Relaxed structures from a DFT study of interstitial N next to interstitial N in SiC (P63mc); 4H polytype

They can include metastable forms, forms that only their symmetry keeps from distorting, and reference structures, such as a clean host or a free molecule. Many lattices were held, and may come from another functional. Learned potentials proposed many of the starting structures, and made any amorphous part.

A supercell with the defect (48 C, 2 N and 48 Si atoms, charge -2), relaxed in r2SCAN:
98
Lattice="9.2337 5.3311 0 -9.2337 5.3311 0 0 5.3311 10.0772" pbc="T T T"
Si 1.532 2.667 0.025
Si -6.142 5.314 0.033
Si -3.077 5.318 0.005
Si -0.013 5.315 0.033
Si 3.073 5.335 0.019
Si -4.619 7.977 0.005
Si -1.535 7.978 0.004
Si 1.548 7.997 0.024
Si 0.006 10.667 0.02
C -1.434 2.573 1.727
C 4.515 7.907 1.73
C 6.156 5.239 1.793
C 1.548 2.646 1.908
C -6.127 5.283 1.91
C -3.077 5.344 1.856
C -0.028 5.283 1.911
C 3.067 5.301 1.906
C -4.623 7.961 1.889
C -1.531 7.963 1.889
C 1.532 7.976 1.908
C 0.011 10.633 1.907
Si 6.159 7.077 2.356
Si -0.008 1.759 2.493
Si 1.518 4.429 2.524
Si 4.622 4.412 2.493
Si -6.154 7.059 2.518
Si -3.077 7.074 2.504
Si 0.001 7.06 2.518
Si 3.087 7.09 2.495
Si -1.542 9.743 2.494
Si 1.563 9.759 2.523
Si -4.483 4.291 2.616
Si -1.669 4.291 2.616
N 6.159 8.626 3.299
N 6.166 6.527 4.011
C 1.564 4.476 4.423
C -6.21 7.139 4.418
C -3.077 7.116 4.408
C 0.056 7.141 4.418
C 3.123 7.148 4.419
C -4.644 9.691 4.399
C -1.51 9.689 4.4
C 1.517 9.807 4.423
C -0.043 12.479 4.416
C -1.417 4.612 4.51
C 6.155 7.869 4.521
C 4.498 9.942 4.509
Si 3.115 5.351 5.023
Si -7.716 8.036 5.032
Si -4.645 7.959 5.025
Si -1.51 7.958 5.025
Si 1.56 8.036 5.034
Si -3.075 10.485 4.972
Si -0.037 10.682 5.022
Si -3.078 5.367 5.055
Si 0.086 5.416 5.077
Si 2.995 10.746 5.076
Si 4.491 8.217 5.177
Si 7.823 8.218 5.176
C -4.624 7.998 6.914
C -1.533 7.998 6.914
C 1.548 8.017 6.929
C -6.147 10.681 6.914
C -3.078 10.696 6.863
C -0.008 10.681 6.913
C 6.156 10.672 6.937
C 1.529 13.348 6.928
C 0.042 5.364 6.964
C 4.575 8.036 7.015
C 3.037 10.694 6.963
C -1.498 13.367 7.015
Si -6.164 8.904 7.54
Si -3.079 8.896 7.53
Si 0.005 8.904 7.54
Si -1.528 6.219 7.553
Si 1.56 6.247 7.585
Si 3.048 8.923 7.614
Si 6.155 8.896 7.577
Si -4.622 11.565 7.551
Si -1.535 11.565 7.551
Si 1.517 11.578 7.583
Si 4.605 11.551 7.553
Si 0.03 14.254 7.614
C -1.535 6.191 9.42
C -6.175 8.893 9.413
C -3.078 8.878 9.413
C 0.018 8.895 9.412
C 6.156 8.853 9.443
C -4.616 11.537 9.441
C -1.54 11.537 9.441
C 4.612 11.523 9.42
C 1.554 6.226 9.475
C 3.065 8.891 9.49
C 1.523 11.557 9.474
C 0.013 14.222 9.49
Si -1.507 7.976 10.009
Si 6.156 10.623 10.037
Si 4.586 13.308 10.009

A supercell with the defect (48 C, 2 N and 48 Si atoms, charge -2), relaxed in HSE06:
98
Lattice="9.2337 5.3311 0 -9.2337 5.3311 0 0 5.3311 10.0772" pbc="T T T"
Si 1.532 2.667 0.025
Si -6.141 5.314 0.034
Si -3.077 5.318 0.006
Si -0.014 5.314 0.034
Si 3.073 5.336 0.019
Si -4.619 7.978 0.004
Si -1.535 7.978 0.004
Si 1.548 7.997 0.024
Si 0.007 10.668 0.02
C -1.435 2.574 1.727
C 4.516 7.907 1.729
C 6.156 5.242 1.793
C 1.548 2.645 1.909
C -6.125 5.281 1.912
C -3.077 5.342 1.858
C -0.031 5.282 1.912
C 3.066 5.301 1.907
C -4.623 7.962 1.889
C -1.531 7.963 1.889
C 1.532 7.975 1.909
C 0.011 10.633 1.907
Si 6.159 7.081 2.356
Si -0.008 1.758 2.495
Si 1.517 4.428 2.524
Si 4.623 4.413 2.494
Si -6.153 7.058 2.518
Si -3.077 7.073 2.505
Si 0 7.059 2.518
Si 3.087 7.089 2.496
Si -1.543 9.744 2.494
Si 1.563 9.758 2.523
Si -4.482 4.288 2.618
Si -1.67 4.288 2.617
N 6.159 8.627 3.304
N 6.165 6.532 4.011
C 1.564 4.476 4.423
C -6.21 7.14 4.418
C -3.077 7.115 4.408
C 0.056 7.142 4.418
C 3.123 7.148 4.42
C -4.644 9.691 4.399
C -1.51 9.69 4.4
C 1.517 9.807 4.423
C -0.042 12.479 4.417
C -1.416 4.612 4.508
C 6.155 7.869 4.519
C 4.497 9.942 4.508
Si 3.115 5.351 5.023
Si -7.716 8.036 5.032
Si -4.645 7.958 5.025
Si -1.51 7.957 5.025
Si 1.561 8.036 5.033
Si -3.076 10.488 4.97
Si -0.037 10.682 5.021
Si -3.078 5.363 5.051
Si 0.087 5.416 5.077
Si 2.994 10.746 5.076
Si 4.491 8.218 5.177
Si 7.823 8.218 5.177
C -4.623 7.998 6.914
C -1.533 7.998 6.914
C 1.549 8.017 6.929
C -6.147 10.681 6.914
C -3.078 10.696 6.863
C -0.008 10.681 6.913
C 6.156 10.671 6.936
C 1.528 13.348 6.928
C 0.042 5.364 6.964
C 4.575 8.036 7.016
C 3.037 10.694 6.963
C -1.497 13.367 7.016
Si -6.164 8.903 7.539
Si -3.079 8.897 7.529
Si 0.006 8.904 7.539
Si -1.528 6.219 7.551
Si 1.561 6.247 7.585
Si 3.048 8.923 7.615
Si 6.155 8.897 7.576
Si -4.622 11.565 7.551
Si -1.535 11.565 7.551
Si 1.516 11.578 7.584
Si 4.605 11.55 7.551
Si 0.03 14.254 7.614
C -1.535 6.192 9.419
C -6.175 8.893 9.412
C -3.078 8.879 9.412
C 0.019 8.895 9.412
C 6.156 8.853 9.443
C -4.616 11.537 9.441
C -1.54 11.537 9.441
C 4.612 11.523 9.419
C 1.555 6.226 9.476
C 3.065 8.891 9.49
C 1.522 11.556 9.474
C 0.013 14.222 9.491
Si -4.647 7.977 10.007
Si -1.507 7.977 10.007
Si 6.156 10.624 10.036

A supercell with the defect (48 C, 2 N and 48 Si atoms, charge -2), relaxed in PBEsol:
98
Lattice="9.2337 5.3311 0 -9.2337 5.3311 0 0 5.3311 10.0772" pbc="T T T"
Si 1.53 2.668 0.028
Si -9.227 5.338 0.022
Si -6.141 5.314 0.034
Si -3.078 5.319 0.004
Si -0.013 5.315 0.034
Si 3.073 5.338 0.021
Si -4.62 7.978 0.005
Si -1.534 7.979 0.005
Si 1.55 7.998 0.027
C -1.436 2.577 1.725
C 4.518 7.911 1.729
C 6.156 5.238 1.792
C 1.547 2.644 1.911
C -6.122 5.279 1.913
C -3.077 5.344 1.858
C -0.034 5.279 1.914
C 3.066 5.301 1.909
C -4.624 7.962 1.89
C -1.531 7.963 1.89
C 1.533 7.974 1.911
C 0.011 10.633 1.91
Si 6.16 7.074 2.341
Si -0.009 1.757 2.496
Si 1.517 4.427 2.525
Si 4.623 4.413 2.496
Si -6.154 7.058 2.519
Si -3.077 7.075 2.505
Si 0.001 7.059 2.519
Si 3.088 7.088 2.499
Si -1.543 9.745 2.497
Si 1.563 9.757 2.525
Si -4.492 4.297 2.612
Si -1.66 4.296 2.612
N 6.16 8.633 3.306
N 6.17 6.529 4.008
C 1.565 4.477 4.423
C -6.213 7.141 4.417
C -3.077 7.114 4.407
C 0.059 7.143 4.417
C 3.125 7.146 4.418
C -4.645 9.69 4.4
C -1.51 9.687 4.401
C 1.516 9.807 4.422
C -0.044 12.477 4.414
C -1.414 4.614 4.505
C 6.154 7.869 4.512
C 4.495 9.944 4.504
Si -3.078 5.359 5.047
Si 3.116 5.351 5.023
Si -7.72 8.037 5.032
Si -4.646 7.954 5.025
Si -1.51 7.953 5.025
Si 1.563 8.037 5.034
Si -3.075 10.481 4.979
Si -0.038 10.682 5.021
Si 0.093 5.418 5.081
Si 2.989 10.748 5.08
Si 4.484 8.218 5.18
Si 7.83 8.219 5.179
C -4.624 7.997 6.914
C -1.534 7.998 6.914
C 1.549 8.016 6.929
C -6.148 10.681 6.913
C -3.078 10.696 6.865
C -0.007 10.681 6.911
C 6.156 10.669 6.932
C 1.527 13.348 6.927
C 0.043 5.364 6.966
C 4.574 8.035 7.019
C 3.036 10.694 6.965
C -1.497 13.366 7.018
Si -1.529 6.218 7.549
Si -6.165 8.904 7.537
Si -3.08 8.897 7.528
Si 0.006 8.904 7.537
Si 4.605 11.549 7.549
Si 1.562 6.248 7.588
Si 3.047 8.924 7.617
Si 6.155 8.895 7.574
Si -4.623 11.565 7.552
Si -1.535 11.564 7.552
Si 1.515 11.579 7.586
Si 0.03 14.255 7.616
C -1.536 6.19 9.419
C -6.176 8.894 9.41
C -3.078 8.88 9.41
C 0.019 8.896 9.41
C 6.156 8.851 9.442
C -4.617 11.536 9.442
C -1.539 11.537 9.442
C 4.613 11.522 9.419
C 1.556 6.227 9.478
C 3.064 8.893 9.494
C 1.521 11.557 9.477
C 0.014 14.223 9.494
Si -4.646 7.978 10.002
Si -1.507 7.978 10.001
Si 6.156 10.622 10.032

A supercell with the defect (48 C, 2 N and 48 Si atoms, charge -2), relaxed in RPBE:
98
Lattice="9.2337 5.3311 0 -9.2337 5.3311 0 0 5.3311 10.0772" pbc="T T T"
Si 1.53 2.668 0.027
Si -9.227 5.338 0.022
Si -6.142 5.314 0.033
Si -3.077 5.319 0.003
Si -0.013 5.315 0.033
Si 3.073 5.338 0.02
Si -4.62 7.978 0.005
Si -1.534 7.978 0.004
Si 1.55 7.998 0.026
C -1.434 2.577 1.725
C 4.516 7.91 1.727
C 6.156 5.238 1.791
C 1.548 2.644 1.911
C -6.122 5.279 1.913
C -3.077 5.345 1.856
C -0.034 5.28 1.913
C 3.066 5.301 1.909
C -4.624 7.961 1.89
C -1.53 7.963 1.89
C 1.532 7.974 1.911
C 0.011 10.633 1.91
Si 6.159 7.075 2.343
Si -0.008 1.758 2.496
Si 1.517 4.427 2.525
Si 4.622 4.413 2.495
Si -6.154 7.058 2.519
Si -3.077 7.075 2.504
Si 0.001 7.059 2.519
Si 3.088 7.089 2.498
Si -1.543 9.744 2.496
Si 1.563 9.757 2.525
Si -4.494 4.298 2.612
Si -1.658 4.298 2.611
N 6.159 8.634 3.304
N 6.169 6.526 4.01
C 1.565 4.477 4.423
C -6.213 7.141 4.416
C -3.077 7.114 4.406
C 0.059 7.143 4.416
C 3.125 7.146 4.418
C -4.646 9.689 4.4
C -1.509 9.686 4.401
C 1.515 9.807 4.422
C -0.044 12.478 4.414
C -1.412 4.617 4.506
C 6.154 7.869 4.523
C 4.493 9.946 4.505
Si -3.078 5.36 5.047
Si 3.116 5.351 5.023
Si -7.719 8.037 5.032
Si -4.646 7.954 5.025
Si -1.509 7.952 5.025
Si 1.564 8.037 5.034
Si -3.075 10.478 4.98
Si -0.038 10.683 5.021
Si 0.094 5.419 5.081
Si 2.988 10.749 5.08
Si 4.483 8.22 5.18
Si 7.831 8.221 5.179
C -4.624 7.997 6.914
C -1.534 7.997 6.914
C 1.549 8.016 6.929
C -6.148 10.681 6.912
C -3.078 10.696 6.866
C -0.007 10.681 6.912
C 6.156 10.669 6.933
C 1.527 13.348 6.927
C 0.043 5.364 6.966
C 4.574 8.035 7.02
C 3.036 10.694 6.965
C -1.497 13.365 7.019
Si -1.529 6.218 7.55
Si -6.164 8.904 7.537
Si -3.079 8.897 7.529
Si 0.006 8.904 7.537
Si 4.605 11.549 7.55
Si 1.563 6.248 7.588
Si 3.047 8.924 7.617
Si 6.155 8.895 7.575
Si -4.622 11.564 7.552
Si -1.535 11.564 7.552
Si 1.515 11.579 7.586
Si 0.031 14.255 7.616
C -1.535 6.19 9.418
C -6.176 8.894 9.41
C -3.078 8.879 9.411
C 0.019 8.896 9.41
C 6.156 8.85 9.442
C -4.617 11.536 9.441
C -1.539 11.537 9.441
C 4.613 11.522 9.419
C 1.556 6.227 9.478
C 3.064 8.892 9.493
C 1.522 11.557 9.476
C 0.014 14.223 9.494
Si -4.647 7.978 10.002
Si -1.507 7.977 10.002
Si 6.156 10.622 10.032
